Relaxed point defects in BPO4 (I-4)

Each is one defect in a periodic cell, named by the atoms that it adds and removes. Nearby atoms may have rearranged, and its site needn't be the most stable one. Unless it was free, the lattice is the bulk crystal's, which may come from another functional.

O in place of one P atom (B13O53P12, charge -5), loosely relaxed in r2SCAN:
78
Lattice="8.7015 4.3508 0 6.5261 -6.5261 -3.3299 -2.1754 -2.1754 -9.9896" pbc="T T T"
O 5.355 -7.749 -12.839
O 8.099 -5.4 -12.522
O 4.662 -6.874 -11.867
P 8.746 -2.218 -11.626
O 5.495 -1.637 -10.875
O 7.609 -2.8 -10.78
O 9.876 -1.676 -10.783
O 3.25 -2.777 -10.735
B 2.135 -2.181 -10.002
O 5.873 -5.256 -9.921
O 11.467 -3.407 -9.898
B 6.535 -2.196 -9.939
B 6.641 -6.434 -9.711
B 10.676 -2.262 -9.662
O 2.753 -5.436 -9.156
O 1.551 -3.21 -9.158
O 2.672 -1.105 -9.167
O 7.125 -1.033 -9.24
O 5.99 1.2 -9.191
O 5.97 -3.117 -9.055
O 7.492 -5.85 -8.666
O 9.849 -2.851 -8.622
P 6.504 -4.558 -8.525
P 10.849 -4.161 -8.538
P 2.215 -4.308 -8.309
P 2.099 0.011 -8.283
P 6.51 0.057 -8.343
O 9.778 -4.938 -7.588
O 5.392 -4.987 -7.492
O 7.581 -3.81 -7.545
O 3.338 -3.693 -7.496
O 11.928 -3.733 -7.451
O 5.377 -0.552 -7.541
O 0.94 -0.517 -7.474
O 7.651 0.59 -7.47
O 9.805 -0.507 -7.431
O 3.235 0.563 -7.443
B 8.683 -4.398 -6.853
B 4.44 -4.317 -6.673
B 8.7 0.005 -6.65
B 4.324 -0.052 -6.55
O 8.137 -5.48 -5.95
O 9.274 -3.366 -5.879
O 5.018 -3.315 -5.859
O 3.76 -1.164 -5.856
O 8.157 -1.097 -5.894
O -0.642 -1.071 -5.804
O 12.458 -1.047 -5.85
O 4.881 0.982 -5.772
O 9.244 1.041 -5.779
P 8.698 -2.246 -5.047
P 13.092 -2.161 -5.018
P 8.608 2.162 -4.955
P 4.531 -2.213 -4.851
O 5.811 -1.195 -4.733
O 3.088 -2.794 -4.358
O 5.536 -5.938 -4.225
O 7.575 -2.757 -4.174
O 11.97 -2.775 -4.151
O 9.847 -1.629 -4.212
O 7.463 1.521 -4.162
O 0.99 -1.661 -4.032
B 6.392 -1.998 -3.664
O 5.216 -2.77 -3.423
B 2.203 -2.241 -3.424
B 10.887 -2.199 -3.358
B 6.403 2.17 -3.36
O 2.845 -1.178 -2.633
O 6.982 -1.164 -2.562
O 11.472 -1.16 -2.52
O 5.859 1.112 -2.464
O 10.346 1.071 -2.493
O 7.087 3.197 -2.531
P 2.189 -0.07 -1.79
P 6.497 -0.038 -1.679
O 1.058 -0.754 -1.019
O 3.321 0.514 -0.93
B 0.165 0.042 -0.073

O in place of one P atom (B13O53P12, charge +2, atomic moments summing to 0.9 μB), loosely relaxed in r2SCAN:
78
Lattice="8.7015 4.3508 0 6.5261 -6.5261 -3.3299 -2.1754 -2.1754 -9.9896" pbc="T T T"
O 8.147 -5.316 -12.468
O 5.249 -7.836 -12.34
O 4.596 -6.766 -11.824
P 8.622 -2.106 -11.691
O 5.365 -6 -11.005
O 3.314 -2.766 -10.787
O 7.586 -2.744 -10.783
O 9.721 -1.372 -10.844
O 5.517 -1.481 -10.728
O 11.235 -3.163 -10.263
B 6.524 -6.609 -10.09
B 10.781 -1.84 -10.113
B 2.228 -2.127 -10.013
B 6.582 2.074 -9.971
B 6.553 -2.144 -9.928
O 6.964 -5.455 -9.35
O 2.734 -5.388 -9.221
O 10.187 -3.529 -9.245
O 2.814 -1.037 -9.241
O 5.914 -3.195 -9.144
O 1.616 -3.126 -9.135
O 7.19 -1.138 -9.096
O 5.952 1.093 -9.139
P 6.493 -4.376 -8.373
P 2.17 -4.262 -8.298
P 2.216 0.045 -8.348
P 6.541 -0.031 -8.273
P 10.913 -4.543 -8.239
O 7.677 -3.865 -7.556
O 1.072 -0.603 -7.556
O 5.407 -4.969 -7.482
O 11.957 -3.776 -7.453
O 5.395 -0.656 -7.485
O 9.751 -0.562 -7.506
O 3.329 0.602 -7.46
O 9.748 -5.064 -7.429
O 3.319 -3.768 -7.443
O 7.622 0.598 -7.406
B 8.664 -4.429 -6.651
B 4.353 -0.064 -6.67
B 4.383 -4.383 -6.635
B 8.704 0.002 -6.64
O -0.637 -1.093 -5.966
O 9.279 -3.359 -5.852
O 3.68 -1.107 -5.885
O 8.062 -5.446 -5.803
O 4.957 -3.301 -5.796
O 8.143 -1.089 -5.833
O 12.52 -1.047 -5.768
O 9.304 1.041 -5.818
O 5.007 0.88 -5.739
P 4.173 -2.252 -5.034
P 8.811 -2.186 -5.02
P 8.659 2.187 -5.044
P 13.147 -2.16 -4.937
O 3.048 -2.858 -4.231
O 9.958 -1.586 -4.235
O 1.047 -1.51 -4.195
O 7.539 1.61 -4.189
O 5.608 -5.927 -4.104
O 7.7 -2.727 -4.061
O 12.062 -2.749 -4.043
O 5.169 -1.511 -4.018
B 2.054 -2.166 -3.376
B 10.965 -2.131 -3.316
B 6.551 2.211 -3.31
B 6.881 -2.079 -3.179
O 5.567 -2.563 -3.02
O 2.733 -1.164 -2.564
O 7.32 -0.998 -2.466
O 11.486 -1.012 -2.512
O 5.977 1.151 -2.474
O 10.135 1.151 -2.542
O 7.168 3.255 -2.503
P 2.204 -0.042 -1.676
P 6.597 0.085 -1.592
O 3.368 0.574 -0.908
O 1.15 -0.656 -0.743

O in place of one P atom (B13O53P12, charge -2, atomic moments summing to 0.9 μB), loosely relaxed in r2SCAN:
78
Lattice="8.7015 4.3508 0 6.5261 -6.5261 -3.3299 -2.1754 -2.1754 -9.9896" pbc="T T T"
B 12.984 -4.347 -13.219
O 8.137 -5.433 -12.496
O 4.863 -7.726 -12.283
O 3.985 -6.79 -11.729
P 8.756 -2.197 -11.666
O 9.913 -1.619 -10.858
O 3.252 -2.778 -10.799
O 7.658 -2.799 -10.78
O 5.521 -1.661 -10.849
O 11.911 -3.118 -10.689
O 5.544 -5.642 -10.622
B 6.459 -6.452 -9.988
B 10.936 -2.259 -10.015
B 2.196 -2.193 -9.986
B 6.566 -2.223 -9.99
O 2.812 -5.526 -9.197
O 1.602 -3.277 -9.21
O 5.98 -3.258 -9.153
O 7.118 -1.145 -9.169
O 5.863 1.043 -9.176
O 7.206 -5.503 -9.066
O 10.253 -3.232 -9.131
O 2.768 -1.161 -9.137
P 2.223 -4.391 -8.362
P 6.563 -4.365 -8.275
P 10.862 -4.379 -8.317
P 2.155 -0.039 -8.288
P 6.487 -0.047 -8.303
O 9.745 -4.981 -7.46
O 3.325 -3.774 -7.513
O 11.967 -3.765 -7.45
O 5.384 -0.655 -7.459
O 0.997 -0.606 -7.493
O 9.784 -0.595 -7.51
O 7.633 0.559 -7.492
O 5.43 -4.944 -7.44
O 7.672 -3.733 -7.423
O 3.271 0.53 -7.426
B 8.725 0.001 -6.684
B 8.717 -4.36 -6.626
B 4.378 -4.299 -6.616
B 4.316 -0.103 -6.567
O 8.196 -1.075 -5.871
O 9.279 1.079 -5.863
O 8.096 -5.398 -5.792
O 4.963 -3.282 -5.84
O 9.361 -3.329 -5.817
O 3.739 -1.1 -5.757
O -0.65 -1.037 -5.84
O 12.46 -1.045 -5.817
O 4.923 1.049 -5.841
P 8.738 -2.194 -4.996
P 13.061 -2.172 -4.988
P 8.66 2.196 -5.014
P 4.534 -2.183 -4.796
O 5.806 -1.158 -4.7
O 7.595 -2.754 -4.18
O 11.944 -2.811 -4.162
O 3.129 -2.719 -4.222
O 7.536 1.563 -4.176
O 5.462 -5.939 -4.111
O 1.031 -1.575 -4.1
O 9.86 -1.598 -4.143
B 6.428 -1.96 -3.66
O 5.279 -2.759 -3.397
B 2.161 -2.184 -3.366
B 10.9 -2.214 -3.324
B 6.519 2.17 -3.329
O 7.044 -1.142 -2.58
O 11.506 -1.158 -2.518
O 2.708 -1.13 -2.465
O 5.94 1.14 -2.467
O 10.287 1.089 -2.497
O 7.136 3.242 -2.524
P 6.535 -0.037 -1.689
P 2.159 0.004 -1.612
O 3.327 0.596 -0.823
O 1.072 -0.528 -0.682

O in place of one P atom (B13O53P12, charge -4, atomic moments summing to 0.8 μB), loosely relaxed in r2SCAN:
78
Lattice="8.7015 4.3508 0 6.5261 -6.5261 -3.3299 -2.1754 -2.1754 -9.9896" pbc="T T T"
O 5.14 -7.676 -12.708
O 8.103 -5.399 -12.525
O 4.325 -6.903 -11.972
P 8.758 -2.223 -11.632
O 5.5 -1.639 -10.874
O 3.237 -2.766 -10.752
O 7.623 -2.808 -10.786
O 9.905 -1.687 -10.805
B 2.151 -2.167 -9.989
B 6.542 -2.211 -9.954
O 5.891 -5.288 -9.929
O 11.528 -3.387 -9.901
B 6.686 -6.44 -9.689
B 10.703 -2.261 -9.679
O 2.758 -5.427 -9.165
O 1.558 -3.196 -9.15
O 2.702 -1.098 -9.161
O 7.133 -1.046 -9.243
O 5.968 1.17 -9.194
O 5.976 -3.136 -9.076
O 7.515 -5.849 -8.657
O 9.866 -2.876 -8.662
P 6.514 -4.56 -8.527
P 10.87 -4.165 -8.541
P 2.219 -4.305 -8.311
P 2.118 0.017 -8.285
P 6.513 0.021 -8.336
O 9.795 -4.935 -7.581
O 7.59 -3.806 -7.554
O 5.401 -4.985 -7.497
O 3.341 -3.692 -7.495
O 11.946 -3.734 -7.459
O 5.377 -0.571 -7.538
O 0.944 -0.516 -7.489
O 7.65 0.599 -7.484
O 9.801 -0.515 -7.447
O 3.239 0.567 -7.431
B 8.699 -4.382 -6.863
B 4.445 -4.31 -6.683
B 8.708 0.005 -6.657
B 4.32 -0.06 -6.543
O 8.137 -5.458 -5.93
O 5.02 -3.321 -5.85
O 9.284 -3.35 -5.891
O 8.149 -1.089 -5.9
O 12.459 -1.048 -5.86
O 3.761 -1.171 -5.847
O -0.614 -1.082 -5.818
O 4.889 0.984 -5.786
O 9.262 1.036 -5.79
P 8.708 -2.233 -5.058
P 13.063 -2.18 -5.048
P 8.629 2.15 -4.956
P 4.538 -2.217 -4.843
O 5.798 -1.186 -4.71
O 3.115 -2.781 -4.312
O 5.515 -5.962 -4.229
O 7.591 -2.752 -4.174
O 11.959 -2.788 -4.169
O 9.851 -1.618 -4.218
O 7.48 1.513 -4.17
O 1.005 -1.661 -4.032
B 6.406 -1.983 -3.662
O 5.266 -2.8 -3.417
B 2.204 -2.237 -3.397
B 10.884 -2.195 -3.367
B 6.418 2.157 -3.373
O 2.83 -1.169 -2.579
O 6.993 -1.17 -2.552
O 11.482 -1.159 -2.538
O 5.871 1.11 -2.477
O 10.346 1.078 -2.479
O 7.101 3.191 -2.54
P 2.202 -0.036 -1.769
P 6.502 -0.034 -1.681
O 1.078 -0.672 -0.93
O 3.302 0.559 -0.879
B 0.05 -0.025 -0.096

B in place of one O atom (B14O51P13, charge +3), loosely relaxed in r2SCAN:
78
Lattice="8.7015 4.3508 0 6.5261 -6.5261 -3.3299 -2.1754 -2.1754 -9.9896" pbc="T T T"
O 8.182 -5.306 -12.546
P 8.718 -2.107 -11.678
P 4.46 -6.68 -11.322
O 7.484 -6.855 -10.886
O 5.482 -1.6 -10.892
O 7.618 -2.715 -10.803
O 9.844 -1.528 -10.824
O 3.239 -2.814 -10.718
O 11.895 -2.832 -10.644
O 5.39 -5.719 -10.491
B 6.707 -5.951 -10.168
B 2.175 -2.157 -9.991
B 6.561 -2.08 -10.045
B 10.81 -2.137 -9.927
O 5.697 1.17 -9.47
O 7.151 -0.887 -9.288
O 2.783 -5.411 -9.204
O 7.274 -5.231 -9.168
O 1.516 -3.171 -9.146
O 10.21 -3.146 -9.065
O 6 -3.024 -9.094
O 2.739 -1.096 -9.147
P 6.414 0.173 -8.513
P 2.217 -4.282 -8.376
P 2.223 0.093 -8.375
P 10.823 -4.33 -8.313
P 6.585 -4.149 -8.266
O 7.431 1.118 -7.742
O 5.447 -0.451 -7.554
O 9.706 -4.971 -7.496
O 5.451 -4.859 -7.549
O 11.979 -3.819 -7.455
O 3.322 -3.661 -7.54
O 9.803 -0.619 -7.526
O 7.687 -3.614 -7.379
B -1.226 -1.897 -7.385
O 3.295 0.606 -7.443
B 4.354 -4.325 -6.739
B 8.729 -4.321 -6.638
B 4.384 0.04 -6.639
B 9.119 -0.267 -6.416
O -0.718 -1.55 -6.144
O 12.397 -1.127 -6.095
O 8.18 -1.128 -5.899
O 4.941 1.132 -5.873
O 8.074 -5.349 -5.823
O 4.909 -3.379 -5.795
O 9.412 -3.34 -5.792
O 3.924 -1.048 -5.808
O 9.447 0.884 -5.753
P 12.973 -2.214 -5.215
P 4.347 -2.239 -4.953
P 8.746 -2.25 -4.968
P 8.655 1.956 -4.986
O 5.527 -5.945 -4.51
O 7.61 -2.835 -4.182
O 3.094 -2.742 -4.237
O 11.932 -2.687 -4.23
O 0.96 -1.568 -4.224
O 9.817 -1.517 -4.164
O 7.532 1.381 -4.169
O 5.419 -1.846 -3.941
B 2.103 -2.14 -3.381
B 10.922 -2.069 -3.377
B 6.571 -2.403 -3.256
B 6.452 2.012 -3.337
O 6.231 -3.708 -2.559
O 2.689 -1.069 -2.586
O 11.508 -1.022 -2.566
O 5.884 0.927 -2.566
O 10.241 1.189 -2.507
O 7.071 3.077 -2.54
O 7.093 -1.363 -2.366
P 6.518 -0.13 -1.655
P 2.206 0.064 -1.709
O 3.337 0.617 -0.868
O 1.117 -0.481 -0.715
B 8.49 4.055 -0.497

B in place of one O atom (B14O51P13, charge +5), loosely relaxed in r2SCAN:
78
Lattice="8.7015 4.3508 0 6.5261 -6.5261 -3.3299 -2.1754 -2.1754 -9.9896" pbc="T T T"
O 8.164 -5.404 -12.524
P 8.674 -2.224 -11.708
P 4.158 -6.095 -11.315
O 5.574 -5.959 -10.957
O 7.572 -2.876 -10.882
O 3.264 -2.668 -10.855
O 5.543 -1.565 -10.89
O 9.755 -1.591 -10.811
O 11.944 -2.734 -10.694
O -0.866 -2.556 -10.225
B 2.449 -1.747 -10.247
B 6.53 -2.284 -10.083
B 6.654 -6.542 -9.954
B 10.671 -2.185 -9.904
O 5.73 0.889 -9.449
O 5.881 -3.271 -9.257
O 7.127 -5.462 -9.165
O 2.633 -5.424 -9.171
O 7.129 -1.224 -9.208
O 2.881 -1.08 -9.152
B -0.172 -3.169 -9.062
O 10.147 -3.228 -9.122
O 1.186 -3.34 -9.045
P 6.44 -0.11 -8.466
P 6.473 -4.345 -8.343
P 10.792 -4.331 -8.262
P 2.256 0.077 -8.3
P 2.093 -4.391 -8.206
O 7.698 0.795 -8.048
O 5.306 -4.913 -7.538
O 3.206 -3.657 -7.526
O 11.903 -3.676 -7.451
O 1.145 -0.585 -7.481
O 3.394 0.671 -7.503
O 9.665 -4.955 -7.429
O 7.549 -3.743 -7.446
O 5.537 -0.499 -7.368
O 9.812 -0.728 -7.247
B 4.337 -4.261 -6.683
B 8.613 -4.305 -6.669
B 4.361 0.078 -6.589
B 9.047 -0.16 -6.231
O 13.65 -3.238 -5.957
O 4.911 -3.214 -5.884
O -0.56 -1.039 -5.896
O 3.725 -0.989 -5.859
O 9.219 -3.306 -5.819
O 12.443 -0.944 -5.822
O 4.925 1.106 -5.763
O 9.328 1.112 -5.845
O 8.018 -5.419 -5.743
O 8.107 -0.99 -5.675
P 13.022 -2.144 -5.113
P 4.313 -2.111 -5.012
P 8.681 2.23 -4.968
P 8.662 -2.235 -4.904
O 5.644 -6.017 -4.317
O 11.983 -2.749 -4.194
O 5.449 -1.518 -4.17
O 7.512 1.61 -4.237
O 7.502 -2.825 -4.112
O 3.214 -2.693 -4.123
O 9.819 -1.615 -4.131
O 1.087 -1.54 -4.096
B 10.924 -2.167 -3.356
B 6.492 -2.087 -3.391
B 6.478 2.231 -3.404
B 2.124 -2.203 -3.319
O 7.14 -1.112 -2.556
O 11.531 -1.111 -2.566
O 5.805 -3.139 -2.459
O 10.236 1.094 -2.53
O 5.936 1.175 -2.544
O 2.689 -1.164 -2.31
P 6.602 0.061 -1.763
P 2.324 0.122 -1.676
O 3.414 0.791 -0.857
B 8.503 3.974 -0.26

B in place of one O atom (B14O51P13, charge -1), loosely relaxed in r2SCAN:
78
Lattice="8.7015 4.3508 0 6.5261 -6.5261 -3.3299 -2.1754 -2.1754 -9.9896" pbc="T T T"
B 5.288 -7.697 -12.976
O 8.113 -5.408 -12.476
P 4.517 -6.486 -11.708
P 8.758 -2.174 -11.659
O 12.082 -2.773 -10.852
O 9.939 -1.609 -10.874
O 3.338 -2.787 -10.77
O 7.681 -2.799 -10.76
O 5.572 -1.594 -10.833
O 5.531 -5.838 -10.726
B 10.992 -2.204 -10.05
B 2.209 -2.17 -10.037
B 6.592 -2.211 -9.983
B 6.559 -6.494 -9.937
O 2.813 -5.493 -9.167
O 5.952 -3.27 -9.197
O 10.356 -3.263 -9.247
O 1.594 -3.246 -9.226
O 5.817 0.966 -9.177
O 7.174 -5.494 -9.07
O 7.154 -1.189 -9.1
O 2.806 -1.141 -9.136
P 2.19 -4.354 -8.363
P 10.867 -4.374 -8.334
P 6.54 -4.345 -8.283
P 6.499 -0.066 -8.298
P 2.199 -0.01 -8.317
O 9.718 -4.927 -7.504
O 11.981 -3.783 -7.477
O 3.293 -3.73 -7.504
O 1.07 -0.588 -7.457
O 9.752 -0.572 -7.515
O 3.324 0.586 -7.469
O 7.627 0.618 -7.505
O 5.399 -4.913 -7.441
O 7.64 -3.705 -7.448
O 5.421 -0.678 -7.401
B 8.706 0.035 -6.685
B 8.684 -4.354 -6.616
B 4.314 -4.33 -6.644
B 4.348 -0.039 -6.628
O 9.33 -3.264 -5.851
O 12.384 -1.054 -5.874
O 8.117 -1.024 -5.868
O 9.306 1.081 -5.855
O 8.048 -5.338 -5.805
O 4.87 -3.305 -5.764
O 3.707 -1.06 -5.809
O -0.585 -1.043 -5.826
O 4.952 1.005 -5.807
P 8.701 -2.154 -5.021
P 12.968 -2.19 -5.03
P 8.717 2.188 -4.97
P 4.314 -2.151 -4.924
O 7.554 -2.751 -4.218
O 11.822 -2.808 -4.228
O 5.484 -1.533 -4.158
O 7.574 1.568 -4.164
O 1.103 -1.566 -4.103
O 9.776 -1.555 -4.118
O 14.045 -1.641 -4.115
O 3.235 -2.678 -4.006
B 6.543 -2.139 -3.355
B 10.848 -2.18 -3.339
B 6.521 2.161 -3.338
B 2.162 -2.037 -3.163
O 7.184 -1.096 -2.551
O 11.483 -1.128 -2.55
O 5.987 -3.178 -2.507
O 5.964 1.119 -2.481
O 7.081 3.245 -2.55
O 2.691 -0.999 -2.38
O 10.289 1.137 -2.44
P 6.594 -0.002 -1.66
P 1.979 0.138 -1.393
O 0.785 -0.911 -1.066
O 3.42 0.613 -0.871
B 8.622 4.118 -0.097

B in place of one O atom (B14O51P13, charge -3), loosely relaxed in r2SCAN:
78
Lattice="8.7015 4.3508 0 6.5261 -6.5261 -3.3299 -2.1754 -2.1754 -9.9896" pbc="T T T"
B 5.414 -7.851 -12.902
O 8.105 -5.433 -12.442
P 4.687 -6.658 -11.846
P 8.774 -2.196 -11.653
O 12.156 -2.814 -10.903
O 5.61 -1.603 -10.86
O 9.991 -1.638 -10.932
O 5.591 -5.841 -10.769
O 3.376 -2.765 -10.776
O 7.721 -2.81 -10.711
B 11.101 -2.233 -10.151
B 2.205 -2.126 -10.087
B 6.553 -6.479 -9.959
B 6.611 -2.195 -9.973
O 10.413 -3.282 -9.31
O 1.623 -3.248 -9.292
O 2.832 -5.499 -9.203
O 5.957 -3.235 -9.167
O 5.761 0.965 -9.196
O 7.163 -5.467 -9.056
O 7.162 -1.152 -9.116
O 2.826 -1.147 -9.111
P 2.194 -4.351 -8.426
P 10.88 -4.375 -8.362
P 6.535 -4.33 -8.263
P 2.215 -0.027 -8.286
P 6.486 -0.022 -8.322
O 9.747 -0.539 -7.558
O 9.721 -4.899 -7.535
O 11.987 -3.785 -7.497
O 3.283 -3.724 -7.536
O 3.36 0.589 -7.468
O 7.597 0.61 -7.475
O 5.383 -4.895 -7.43
O 7.632 -3.695 -7.421
O 5.433 -0.69 -7.407
O 1.15 -0.589 -7.361
B 8.702 0.057 -6.703
B 8.688 -4.372 -6.584
B 4.271 -4.334 -6.649
B 4.372 -0.056 -6.627
O 13.552 -3.257 -5.88
O 9.34 -3.245 -5.855
O 12.31 -1.066 -5.917
O 8.144 -1.012 -5.874
O 9.31 1.1 -5.854
O 8.09 -5.347 -5.804
O 3.717 -1.072 -5.802
O -0.573 -1.015 -5.792
O 4.976 0.976 -5.791
O 4.812 -3.326 -5.741
P 8.679 -2.158 -5.02
P 12.89 -2.183 -5.027
P 8.734 2.215 -4.958
P 4.293 -2.162 -4.887
O 7.522 -2.756 -4.26
O 11.721 -2.833 -4.274
O 7.588 1.586 -4.155
O 1.106 -1.558 -4.064
O 5.471 -1.564 -4.131
O 9.722 -1.567 -4.071
O 13.87 -1.599 -4.062
O 3.213 -2.661 -3.963
B 6.535 -2.209 -3.312
B 10.803 -2.211 -3.329
B 6.522 2.172 -3.341
B 2.144 -2.012 -3.064
O 7.206 -1.091 -2.582
O 11.457 -1.165 -2.549
O 5.988 1.118 -2.494
O 6.036 -3.184 -2.444
O 10.264 1.099 -2.419
O 2.657 -1.05 -2.228
P 6.624 -0.01 -1.682
O 0.572 -0.793 -1.222
P 1.89 0.216 -1.204
O 3.49 0.695 -0.93
B 8.573 4.219 -0.133

B in place of one O atom (B14O51P13, charge +2, atomic moments summing to 0.6 μB), loosely relaxed in r2SCAN:
78
Lattice="8.7015 4.3508 0 6.5261 -6.5261 -3.3299 -2.1754 -2.1754 -9.9896" pbc="T T T"
O 8.163 -5.37 -12.557
P 4.403 -6.831 -11.662
P 8.715 -2.132 -11.666
O 5.484 -1.573 -10.877
O 5.417 -5.862 -10.817
O 11.888 -2.877 -10.769
O 3.249 -2.813 -10.759
O 7.613 -2.707 -10.771
O 9.849 -1.547 -10.836
B 6.649 -6.053 -10.307
B 2.199 -2.166 -10.007
B 10.875 -2.174 -10.005
B 6.548 -2.066 -10.024
O 7.136 -5.298 -9.267
O 7.128 -0.875 -9.269
O 5.732 1.268 -9.308
O 2.805 -5.445 -9.225
O 1.541 -3.2 -9.184
O 2.801 -1.127 -9.155
O 10.271 -3.177 -9.11
O 5.971 -3.035 -9.101
P 6.409 0.176 -8.456
P 2.218 -4.321 -8.403
P 2.243 0.048 -8.382
P 10.873 -4.339 -8.323
P 6.545 -4.206 -8.325
O 1.022 -0.436 -7.555
O 7.455 1.004 -7.583
O 9.757 -4.974 -7.496
O 5.429 -4.876 -7.543
O 12.035 -3.806 -7.483
O 3.302 -3.699 -7.539
O 7.696 -3.705 -7.476
O 9.786 -0.622 -7.541
O 5.415 -0.501 -7.55
O 3.307 0.63 -7.473
B 7.445 2.378 -7.292
B 8.73 -4.353 -6.673
B 4.342 -4.326 -6.72
B 4.365 0.034 -6.655
B 9.095 -0.263 -6.428
O -0.71 -1.555 -6.081
O 12.414 -1.103 -6.022
O 8.171 -1.137 -5.891
O 4.967 1.093 -5.869
O 8.085 -5.367 -5.841
O 4.897 -3.334 -5.821
O 9.368 -3.345 -5.824
O 3.827 -1.039 -5.846
O 9.46 0.86 -5.718
P 13.021 -2.178 -5.133
P 8.721 -2.271 -4.964
P 4.345 -2.186 -4.978
P 8.693 1.954 -4.947
O 5.486 -5.842 -4.376
O 7.594 -2.852 -4.157
O 3.161 -2.709 -4.165
O 11.95 -2.712 -4.201
O 1.019 -1.57 -4.21
O 9.817 -1.564 -4.169
O 5.47 -1.683 -4.085
O 7.589 1.398 -4.088
B 15.065 -2.137 -3.51
B 10.91 -2.117 -3.368
B 6.508 -2.34 -3.275
B 2.124 -2.14 -3.33
B 6.496 2.072 -3.305
O 5.973 -3.478 -2.566
O 2.652 -1.096 -2.47
O 11.474 -1.073 -2.538
O 5.888 1.022 -2.519
O 10.243 1.15 -2.519
O 7.119 3.152 -2.522
O 7.104 -1.264 -2.442
P 6.529 -0.083 -1.668
P 2.184 0.085 -1.641
O 3.363 0.645 -0.861
O 1.108 -0.356 -0.618

B in place of one O atom (B14O51P13, charge +4, atomic moments summing to 0.6 μB), loosely relaxed in r2SCAN:
78
Lattice="8.7015 4.3508 0 6.5261 -6.5261 -3.3299 -2.1754 -2.1754 -9.9896" pbc="T T T"
O 8.179 -5.412 -12.482
P 8.681 -2.209 -11.689
O 5.641 -6.339 -11.204
P 4.186 -5.865 -11.141
O 7.563 -2.857 -10.875
O 3.252 -2.673 -10.862
O 5.532 -1.558 -10.933
O 9.75 -1.581 -10.798
O 11.94 -2.645 -10.67
B 2.467 -1.732 -10.253
O -0.861 -2.49 -10.195
B 6.589 -6.596 -10.101
B 6.516 -2.248 -10.099
B 10.746 -2.195 -9.939
O 5.725 0.953 -9.422
O 6.985 -5.431 -9.33
O 5.85 -3.199 -9.248
O 10.17 -3.246 -9.151
O 7.123 -1.163 -9.249
O 2.928 -1.061 -9.174
O 2.559 -5.42 -9.091
O 1.159 -3.297 -9.002
B -0.183 -3.106 -9.025
P 6.449 -0.067 -8.473
P 6.416 -4.355 -8.419
P 10.805 -4.331 -8.281
P 2.294 0.063 -8.276
P 2.048 -4.377 -8.167
O 7.688 0.834 -8.023
O 5.257 -4.902 -7.584
O 9.668 -4.963 -7.456
O 7.526 -3.811 -7.519
O 3.16 -3.639 -7.478
O 3.444 0.667 -7.5
O 11.907 -3.689 -7.442
O 1.248 -0.644 -7.428
O 5.565 -0.499 -7.372
O 9.75 -0.69 -7.208
B 4.304 -4.271 -6.692
B 8.605 -4.302 -6.725
B 4.397 0.069 -6.579
B 9.033 -0.128 -6.17
O 4.892 -3.254 -5.868
O 9.193 -3.256 -5.916
O -0.548 -1.053 -5.894
O 3.763 -1.003 -5.86
O 12.427 -0.983 -5.841
O 9.361 1.124 -5.776
O 8.029 -5.391 -5.743
O 4.96 1.087 -5.745
O 8.093 -0.951 -5.61
P 13.02 -2.157 -5.101
P 4.33 -2.127 -4.998
P 8.656 -2.242 -4.919
P 8.693 2.261 -4.94
O 5.643 -6.003 -4.333
O 11.993 -2.754 -4.162
O 5.483 -1.565 -4.175
O 7.53 1.618 -4.217
O 7.529 -2.873 -4.141
O 3.212 -2.667 -4.104
O 9.827 -1.661 -4.139
O 1.09 -1.501 -4.059
B 6.483 -2.215 -3.36
B 6.475 2.208 -3.398
B 2.126 -2.184 -3.295
B 10.92 -2.178 -3.33
O 11.512 -1.105 -2.559
O 5.928 1.118 -2.585
O 7.11 3.253 -2.592
O 5.874 -3.256 -2.537
O 7.14 -1.181 -2.537
O 10.237 1.104 -2.523
O 2.682 -1.147 -2.268
P 6.6 0.012 -1.788
P 2.323 0.155 -1.661
O 3.425 0.815 -0.847
B 8.508 4.043 -0.222

B in place of one O atom (B14O51P13, charge -2, atomic moments summing to 0.4 μB), loosely relaxed in r2SCAN:
78
Lattice="8.7015 4.3508 0 6.5261 -6.5261 -3.3299 -2.1754 -2.1754 -9.9896" pbc="T T T"
B 5.357 -7.795 -12.913
O 8.107 -5.419 -12.456
P 4.605 -6.564 -11.784
P 8.768 -2.185 -11.658
O 12.129 -2.793 -10.884
O 9.973 -1.627 -10.909
O 3.365 -2.778 -10.77
O 5.596 -1.599 -10.85
O 5.561 -5.84 -10.743
O 7.706 -2.806 -10.734
B 11.055 -2.221 -10.106
B 2.213 -2.146 -10.065
B 6.605 -2.204 -9.978
B 6.556 -6.486 -9.946
O 10.394 -3.276 -9.283
O 1.605 -3.246 -9.266
O 2.825 -5.494 -9.191
O 5.956 -3.253 -9.183
O 5.781 0.961 -9.187
O 7.168 -5.481 -9.058
O 7.159 -1.171 -9.108
O 2.817 -1.143 -9.123
P 2.191 -4.351 -8.401
P 10.874 -4.377 -8.346
P 6.536 -4.337 -8.271
P 2.207 -0.018 -8.3
P 6.49 -0.045 -8.312
O 9.718 -4.913 -7.518
O 11.984 -3.787 -7.486
O 3.286 -3.728 -7.524
O 9.747 -0.554 -7.544
O 3.345 0.587 -7.468
O 7.612 0.618 -7.496
O 5.39 -4.903 -7.434
O 7.636 -3.7 -7.433
O 5.428 -0.686 -7.402
O 1.114 -0.588 -7.404
B 8.703 0.049 -6.699
B 8.687 -4.358 -6.597
B 4.287 -4.336 -6.647
B 4.36 -0.05 -6.625
O 13.579 -3.274 -5.879
O 9.339 -3.247 -5.857
O 12.34 -1.067 -5.902
O 8.128 -1.014 -5.873
O 9.309 1.092 -5.859
O 8.067 -5.324 -5.787
O 3.711 -1.069 -5.805
O -0.58 -1.031 -5.81
O 4.964 0.985 -5.794
O 4.832 -3.321 -5.747
P 8.692 -2.15 -5.024
P 12.92 -2.193 -5.032
P 8.726 2.2 -4.964
P 4.301 -2.158 -4.903
O 11.759 -2.826 -4.258
O 7.543 -2.756 -4.241
O 7.581 1.574 -4.161
O 1.102 -1.561 -4.082
O 5.48 -1.551 -4.147
O 9.745 -1.555 -4.092
O 13.94 -1.628 -4.086
O 3.224 -2.661 -3.974
B 6.543 -2.172 -3.337
B 10.821 -2.195 -3.336
B 6.522 2.163 -3.34
B 2.15 -2.016 -3.106
O 7.201 -1.093 -2.57
O 11.47 -1.146 -2.555
O 6.02 -3.176 -2.475
O 5.977 1.114 -2.488
O 10.277 1.123 -2.421
O 2.666 -1.012 -2.299
P 6.614 -0.008 -1.672
P 1.935 0.186 -1.291
O 0.669 -0.851 -1.145
O 3.47 0.654 -0.913
B 8.58 4.169 -0.112
